Relaxed structures from a DFT study of these cases:
- bis(ethylcyclopentadienyl)ruthenium adsorbed on a full inhibitor layer of butyltrihydroxysilane (bound by Si(nBu)(OH)3 → SiC4H11O3* + ½ H2; 5.6 per nm²) on bare TiN(100)
- the reaction [C4H10O3Si]H* + Ru(EtCp)2 → [C4H10O3Si]Ru(EtCp)* + EtCpH (Ru(EtCp)2 = bis(ethylcyclopentadienyl)ruthenium) at a full inhibitor layer of butyltrihydroxysilane (bound by Si(nBu)(OH)3 → SiC4H11O3* + ½ H2; 5.6 per nm²) on bare TiN(100)
- the reaction Ru(EtCp)2 → C14H17Ru* + H* (by C-H scission, on the surface's metal atoms; Ru(EtCp)2 = bis(ethylcyclopentadienyl)ruthenium) at a full inhibitor layer of butyltrihydroxysilane (bound by Si(nBu)(OH)3 → SiC4H11O3* + ½ H2; 5.6 per nm²) on bare TiN(100)
- bis(ethylcyclopentadienyl)ruthenium adsorbed on a full inhibitor layer of butyltrihydroxysilane (bound by Si(nBu)(OH)3 → SiC4H11O3* + ½ H2; 5.6 per nm²), less one molecule per cell, on bare TiN(100)
- the reaction [C4H10O3Si]H* + Ru(EtCp)2 → [C4H10O3Si]Ru(EtCp)* + EtCpH (Ru(EtCp)2 = bis(ethylcyclopentadienyl)ruthenium) at a full inhibitor layer of butyltrihydroxysilane (bound by Si(nBu)(OH)3 → SiC4H11O3* + ½ H2; 5.6 per nm²), less one molecule per cell, on bare TiN(100)

They can include metastable forms and reference structures, such as a clean host or a free molecule. Learned potentials proposed many of the starting structures, and made any amorphous part.

A slab (C50H117N80O27RuSi9Ti80), relaxed in r2SCAN+rVV10 with the first 80 atoms held:
364
Lattice="13.3585 0 0 0 13.3585 0 0 0 35" pbc="T T F"
N 0 0 6
N 6.679 0 6
Ti 4.676 0.668 6
Ti 11.355 0.668 6
N 2.672 1.336 6
N 9.351 1.336 6
Ti 0.668 2.004 6
Ti 7.347 2.004 6
N 5.343 2.672 6
N 12.023 2.672 6
Ti 3.34 3.34 6
Ti 10.019 3.34 6
N 1.336 4.008 6
N 8.015 4.008 6
Ti 6.011 4.676 6
Ti 12.691 4.676 6
N 4.008 5.343 6
N 10.687 5.343 6
Ti 2.004 6.011 6
Ti 8.683 6.011 6
N 0 6.679 6
N 6.679 6.679 6
Ti 4.676 7.347 6
Ti 11.355 7.347 6
N 2.672 8.015 6
N 9.351 8.015 6
Ti 0.668 8.683 6
Ti 7.347 8.683 6
N 5.343 9.351 6
N 12.023 9.351 6
Ti 3.34 10.019 6
Ti 10.019 10.019 6
N 1.336 10.687 6
N 8.015 10.687 6
Ti 6.011 11.355 6
Ti 12.691 11.355 6
N 4.008 12.023 6
N 10.687 12.023 6
Ti 2.004 12.691 6
Ti 8.683 12.691 6
Ti 0 0 8.112
Ti 6.679 0 8.112
N 4.676 0.668 8.112
N 11.355 0.668 8.112
Ti 2.672 1.336 8.112
Ti 9.351 1.336 8.112
N 0.668 2.004 8.112
N 7.347 2.004 8.112
Ti 5.343 2.672 8.112
Ti 12.023 2.672 8.112
N 3.34 3.34 8.112
N 10.019 3.34 8.112
Ti 1.336 4.008 8.112
Ti 8.015 4.008 8.112
N 6.011 4.676 8.112
N 12.691 4.676 8.112
Ti 4.008 5.343 8.112
Ti 10.687 5.343 8.112
N 2.004 6.011 8.112
N 8.683 6.011 8.112
Ti 0 6.679 8.112
Ti 6.679 6.679 8.112
N 4.676 7.347 8.112
N 11.355 7.347 8.112
Ti 2.672 8.015 8.112
Ti 9.351 8.015 8.112
N 0.668 8.683 8.112
N 7.347 8.683 8.112
Ti 5.343 9.351 8.112
Ti 12.023 9.351 8.112
N 3.34 10.019 8.112
N 10.019 10.019 8.112
Ti 1.336 10.687 8.112
Ti 8.015 10.687 8.112
N 6.011 11.355 8.112
N 12.691 11.355 8.112
Ti 4.008 12.023 8.112
Ti 10.687 12.023 8.112
N 2.004 12.691 8.112
N 8.683 12.691 8.112
N 0.007 0 10.232
Ti 4.683 0.673 10.246
Ti 11.369 0.689 10.205
N 9.352 1.339 10.223
Ti 0.672 2.007 10.242
Ti 7.342 2.006 10.219
N 5.343 2.678 10.25
Ti 3.339 3.337 10.229
Ti 10.01 3.34 10.235
Ti 6.009 4.686 10.247
Ti 12.692 4.663 10.229
N 10.686 5.34 10.243
Ti 2.003 6.014 10.244
Ti 8.683 6.015 10.224
Ti 4.676 7.349 10.225
Ti 11.358 7.341 10.233
Ti 0.667 8.678 10.227
Ti 7.335 8.667 10.22
N 12.028 9.348 10.233
Ti 3.333 10.025 10.243
Ti 10.03 9.985 10.204
N 8.017 10.685 10.23
Ti 12.721 11.347 10.223
Ti 5.997 11.359 10.212
N 10.689 12.02 10.227
Ti 2.017 12.696 10.228
Ti 8.661 12.715 10.208
N 6.675 0.003 10.259
N 2.675 1.337 10.275
N 12.021 2.674 10.269
N 1.337 4.008 10.252
N 8.011 4.01 10.267
N 4.006 5.345 10.271
N -0.001 6.674 10.269
N 6.678 6.677 10.252
N 2.672 8.018 10.251
N 9.35 8.009 10.256
N 5.34 9.354 10.261
N 1.344 10.687 10.269
N 4.009 12.028 10.253
Ti 8.024 10.687 12.207
Ti 10.686 12.015 12.192
Ti 13.355 0.004 12.301
N 11.35 0.636 12.278
N 4.683 0.682 12.344
Ti 9.35 1.318 12.278
N 0.657 2.011 12.337
N 7.356 1.993 12.276
Ti 5.343 2.674 12.334
N 3.344 3.33 12.291
N 10.002 3.336 12.327
Ti 1.329 4.003 12.339
N 6.004 4.697 12.342
N 12.69 4.651 12.291
Ti 10.679 5.332 12.317
N 1.992 6.025 12.333
N 8.684 6.001 12.288
Ti 6.686 6.7 12.345
N 4.682 7.347 12.287
N 11.344 7.349 12.319
Ti 2.669 8.029 12.335
N 0.674 8.675 12.291
N 7.346 8.71 12.307
Ti 12.017 9.354 12.31
N 3.332 10.041 12.328
N 10.017 10.034 12.32
N 6.043 11.35 12.28
N 12.673 11.365 12.315
Ti 4.034 12.035 12.343
N 2.016 12.682 12.294
N 8.7 12.67 12.318
Ti 6.717 0.001 12.445
Ti 2.674 1.333 12.447
Ti 11.999 2.648 12.433
Ti 8.015 4.011 12.422
Ti 4.008 5.353 12.433
Ti -0.001 6.675 12.426
Ti 9.362 8.027 12.41
Ti 5.349 9.364 12.434
Ti 1.33 10.705 12.428
O 0.133 0.071 14.39
O 2.522 1.225 14.427
O 9.408 1.194 14.416
O 11.754 2.436 14.412
O 5.491 2.783 14.438
O 7.875 3.92 14.406
O 1.507 4.083 14.447
O 3.85 5.295 14.406
O 10.841 5.325 14.419
O 13.194 6.559 14.398
O 9.241 7.985 14.356
O 2.863 8.121 14.433
O 5.206 9.357 14.36
O 12.166 9.369 14.378
O 1.128 10.691 14.431
O 4.372 12.094 14.447
O 6.746 13.343 14.395
O 6.851 6.914 14.459
H 8.566 0.812 14.737
H 10.469 4.546 14.929
H 11.773 8.581 14.921
H 12.943 12.748 14.86
H 5.114 2.002 14.979
H 1.082 3.327 14.984
H 6.497 6.132 15.001
H 2.454 7.366 14.984
H 3.898 11.389 15
H 8.976 3.651 15.245
H 5.019 5.14 15.219
H 10.321 7.721 15.157
H 6.551 9.445 15.191
Si 1.242 0.873 15.341
H 3.744 0.959 15.288
H 12.949 2.349 15.261
Si 11.936 6.175 15.336
H 0.977 6.428 15.258
Si 7.963 7.794 15.338
Si 3.98 8.96 15.329
Si 13.226 10.219 15.305
H 2.334 10.474 15.281
Si 5.502 12.936 15.338
Si 10.51 2.044 15.363
Si 6.6 3.604 15.351
Si 2.599 4.926 15.365
O 11.191 7.58 15.725
O 7.378 9.262 15.713
O 12.341 11.586 15.682
O 4.624 0.906 15.793
O 0.47 2.262 15.781
O 9.811 3.443 15.826
O 5.889 5.019 15.767
O 1.842 6.318 15.806
O 3.201 10.336 15.798
H 11.428 11.431 15.949
H 11.64 0.214 16.35
H 8.888 5.885 16.497
H 9.372 10.76 16.528
H 7.405 1.667 16.607
H 4.867 7.064 16.589
H 3.329 3.02 16.746
H 1.019 8.549 16.679
H 6.481 11.111 16.664
H 2.339 12.507 16.715
C 10.933 0.927 16.778
H 13.095 4.543 16.786
C 4.558 8.083 16.848
C 7.098 2.684 16.893
C 3.123 4.081 16.929
C 12.258 5.238 16.899
C 8.511 6.856 16.852
C 0.223 9.28 16.86
C 6.069 12.1 16.89
C 1.556 13.254 16.875
H 10.026 0.338 16.981
H 11.37 4.608 17.027
H 12.681 8.683 17.039
H 0.633 12.677 17.014
H 5.489 8.597 17.122
H 8.022 3.166 17.231
H 4.101 4.52 17.16
H 9.404 7.382 17.208
H 6.933 12.693 17.227
H 10.55 9.73 17.367
C 9.916 10.617 17.468
H 6.669 6.125 17.744
H 4.158 11.461 17.664
H 10.564 11.477 17.666
H 5.218 2.088 17.798
H 2.738 7.47 17.848
H 12.225 2.236 17.954
H 1.315 3.661 18.046
C 7.587 6.632 18.049
C 5.035 12.015 18.015
C 11.492 1.438 18.114
C 6.134 2.613 18.08
C 3.634 8.06 18.067
C 0.517 10.085 18.128
H 1.503 10.554 18.053
C 1.812 0.674 18.172
H 2.837 1.059 18.177
H 1.152 1.545 18.226
C 2.227 4.254 18.161
H 1.904 5.298 18.242
C 12.423 6.08 18.169
H 0.042 6.57 18.175
H 11.679 6.886 18.182
H 13.154 10.904 18.224
H 3.288 9.076 18.288
H 4.677 13.022 18.263
H 5.834 3.627 18.368
H 7.281 7.598 18.467
H 8.315 9.576 18.472
H 12.043 0.618 18.593
C 8.941 10.457 18.636
H 9.975 2.846 18.717
H 8.538 4.83 18.73
H 8.269 11.317 18.666
H 7.15 0.939 18.965
H 4.697 6.475 19.037
H 5.963 10.357 19.021
H 9.595 1.177 19.075
C 10.412 1.908 19.08
C 8.27 5.812 19.14
C 6.766 1.917 19.283
H 3.312 2.827 19.343
C 4.338 7.479 19.288
H 1.124 8.377 19.278
C 5.547 11.338 19.282
H 2.243 12.279 19.309
H 0.564 12.737 19.325
C 2.94 3.849 19.448
H 12.975 4.407 19.385
H 11.263 4.769 19.397
C 12.257 5.231 19.422
H 9.222 6.289 19.407
H 12.792 8.795 19.449
C 0.439 9.224 19.383
C 1.58 13.142 19.385
H 5.238 8.071 19.491
H 7.639 2.491 19.612
H 3.829 4.479 19.571
H 6.379 11.913 19.708
C 9.676 10.354 19.929
H 3.601 10.636 19.86
H 4.945 1.123 20.147
H 10.135 8.177 20.084
H 6.48 5.123 20.157
H 2.554 6.857 20.341
C 4.438 11.174 20.308
C 5.807 1.725 20.448
C 7.415 5.642 20.387
C 10.929 2.072 20.502
H 11.765 2.773 20.544
C 3.47 7.418 20.534
C 10.258 9.172 20.485
H 1.178 3.329 20.597
H 4.064 12.144 20.645
H 9.813 12.487 20.585
C 1.759 0.457 20.734
C 2.07 3.95 20.691
C 12.426 6.006 20.721
C 0.748 9.982 20.665
H 1.759 10.39 20.656
C 10.086 11.453 20.75
H 2.734 0.945 20.821
H 5.428 2.683 20.815
H 0.029 6.524 20.752
H 7.156 6.616 20.811
H 11.648 6.764 20.83
H 0.056 10.814 20.802
H 11.285 1.115 20.895
H 0.996 1.22 20.896
H 1.738 4.974 20.864
H 3.179 8.417 20.867
H 10.151 2.442 21.174
H 7.934 5.066 21.157
H 4.75 10.616 21.189
H 6.292 1.214 21.283
H 6.27 9.065 21.344
H 3.991 6.928 21.361
H 0.662 9.332 21.538
H 1.677 13.089 21.546
H 2.609 3.62 21.582
H 12.372 5.346 21.59
C 11.016 9.535 21.641
C 10.911 10.953 21.804
Ru 8.949 10.054 21.986
C 6.872 9.418 22.168
H 6.494 11.626 22.182
H 11.579 8.865 22.271
C 6.99 10.771 22.614
H 11.38 11.539 22.581
H 7.811 7.536 22.939
C 7.688 8.605 23.012
H 9.026 13.226 22.954
H 7.338 0.197 23.347
C 7.882 10.806 23.734
C 8.311 13.305 23.774
C 8.307 9.459 23.974
H 8.609 0.774 24.419
C 8.251 11.999 24.558
H 8.986 9.149 24.754
H 9.216 11.806 25.034
H 7.523 12.1 25.373
